Relaxed structures: Fm-3m CeO2(110) on Fm-3m K2Pt(110)

2 cells of CeO2(110) on 1 of K2Pt(110), with [001] along [1-10]; the film is strained by −2.2% and −2.2% in the plane and +2.3% along its normal. The learned potential PET-MAD placed the film on the substrate, for up to three pairs of terminations. DFT then relaxed up to 6 Å on each side of the interface, with the rest of the substrate held and the rest of the film rigid, and the same atoms of each slab alone.

The interface (20 Ce, 18 K, 40 O and 9 Pt atoms), relaxed in r2SCAN+rVV10:
87
Lattice="5.2999 0 0 0 7.4952 0 0 0 56" pbc="T T F"
K 2.652 1.771 7.391
K 2.651 5.721 7.395
Pt 5.294 7.491 7.549
Pt 2.645 3.746 9.97
K 5.298 1.88 10.07
K 0.001 5.613 10.075
Pt 0 0 12.682
K 2.65 1.874 12.682
K 2.65 5.621 12.682
K 0 1.874 15.332
Pt 2.65 3.748 15.332
K 0 5.621 15.332
Pt 0 0 17.982
K 2.65 1.874 17.982
K 2.65 5.621 17.982
K 0 1.874 20.632
Pt 2.65 3.748 20.632
K 0 5.621 20.632
Pt 0 0 23.282
K 2.65 1.874 23.282
K 2.65 5.621 23.282
K 5.297 1.93 25.862
K 5.298 5.562 25.86
Pt 2.648 3.746 25.983
Pt 5.29 7.493 28.381
K 2.64 1.852 28.756
K 2.64 5.639 28.756
Ce 5.288 -0.001 31.05
O 1.295 1.933 31
O 3.981 1.932 31
O 1.295 5.562 31
O 3.981 5.561 31.001
Ce 5.287 3.747 31.203
O 1.3 0 32.935
O 3.973 -0.001 32.934
Ce 2.637 1.865 32.907
Ce 2.637 5.629 32.908
O 1.3 3.747 33.004
O 3.973 3.747 33.003
Ce 5.285 0 34.935
O 1.319 1.865 34.927
O 3.951 1.865 34.927
O 1.319 5.629 34.927
O 3.951 5.629 34.927
Ce 5.285 3.747 34.964
O 1.3 0 36.892
Ce 2.634 1.874 36.892
O 1.3 3.747 36.892
O 3.968 3.746 36.892
Ce 2.634 5.621 36.892
O 3.968 7.494 36.892
Ce 5.284 0 38.853
O 1.318 1.873 38.854
O 3.95 1.873 38.853
Ce 5.284 3.747 38.853
O 1.318 5.62 38.854
O 3.95 5.621 38.853
O 1.3 0 40.815
Ce 2.634 1.874 40.815
O 1.3 3.747 40.815
O 3.968 3.746 40.815
Ce 2.634 5.621 40.815
O 3.968 7.494 40.815
Ce 5.284 0 42.776
O 1.318 1.873 42.777
O 3.95 1.873 42.776
Ce 5.284 3.747 42.776
O 1.318 5.62 42.777
O 3.95 5.621 42.776
Ce 2.634 1.875 44.691
O 1.3 3.747 44.729
O 3.968 3.746 44.73
Ce 2.634 5.623 44.691
O 1.3 7.494 44.729
O 3.968 7.493 44.73
O 1.321 1.873 46.687
O 3.938 1.872 46.684
O 1.321 5.62 46.687
O 3.938 5.619 46.684
Ce 5.281 0 46.775
Ce 5.281 3.748 46.775
Ce 2.633 1.875 48.495
Ce 2.633 5.623 48.495
O 1.355 -0.001 48.615
O 1.355 3.747 48.615
O 3.918 3.741 48.61
O 3.918 7.489 48.61

The strained slab of Fm-3m CeO2(110) alone (20 Ce and 40 O atoms), relaxed in r2SCAN+rVV10:
60
Lattice="5.2999 0 0 0 7.4952 0 0 0 30.72" pbc="T T F"
O 1.273 1.873 6.556
O 4.016 1.874 6.556
O 1.273 5.621 6.556
O 4.016 5.622 6.556
Ce 5.294 0.001 6.683
Ce 5.294 3.749 6.683
Ce 2.644 1.874 8.421
Ce 2.644 5.622 8.421
O 1.304 0 8.492
O 3.984 0.001 8.492
O 1.304 3.748 8.492
O 3.984 3.748 8.492
Ce 5.294 0.001 10.478
O 1.327 1.875 10.452
O 3.96 1.875 10.452
Ce 5.294 3.748 10.478
O 1.327 5.622 10.452
O 3.96 5.622 10.452
O 1.31 0.001 12.416
O 3.978 0 12.417
Ce 2.644 1.875 12.416
O 1.31 3.749 12.416
O 3.978 3.748 12.417
Ce 2.644 5.623 12.416
Ce 5.294 0.001 14.378
O 1.328 1.874 14.378
O 3.96 1.875 14.378
Ce 5.294 3.749 14.378
O 1.328 5.622 14.378
O 3.96 5.623 14.378
O 1.31 0.001 16.339
O 3.978 0 16.34
Ce 2.644 1.875 16.339
O 1.31 3.749 16.339
O 3.978 3.748 16.34
Ce 2.644 5.623 16.339
Ce 5.294 0.001 18.301
O 1.328 1.874 18.301
O 3.96 1.875 18.301
Ce 5.294 3.749 18.301
O 1.328 5.622 18.301
O 3.96 5.623 18.301
Ce 2.644 1.877 20.215
Ce 2.644 5.624 20.215
O 1.31 0.001 20.253
O 3.979 0 20.255
O 1.31 3.748 20.253
O 3.979 3.747 20.255
O 1.331 1.874 22.211
O 3.949 1.873 22.208
O 1.331 5.622 22.211
O 3.949 5.621 22.208
Ce 5.292 0.002 22.299
Ce 5.292 3.749 22.299
Ce 2.643 1.877 24.019
Ce 2.643 5.624 24.019
O 1.365 0.001 24.14
O 1.365 3.749 24.14
O 3.928 3.743 24.135
O 3.928 7.49 24.135
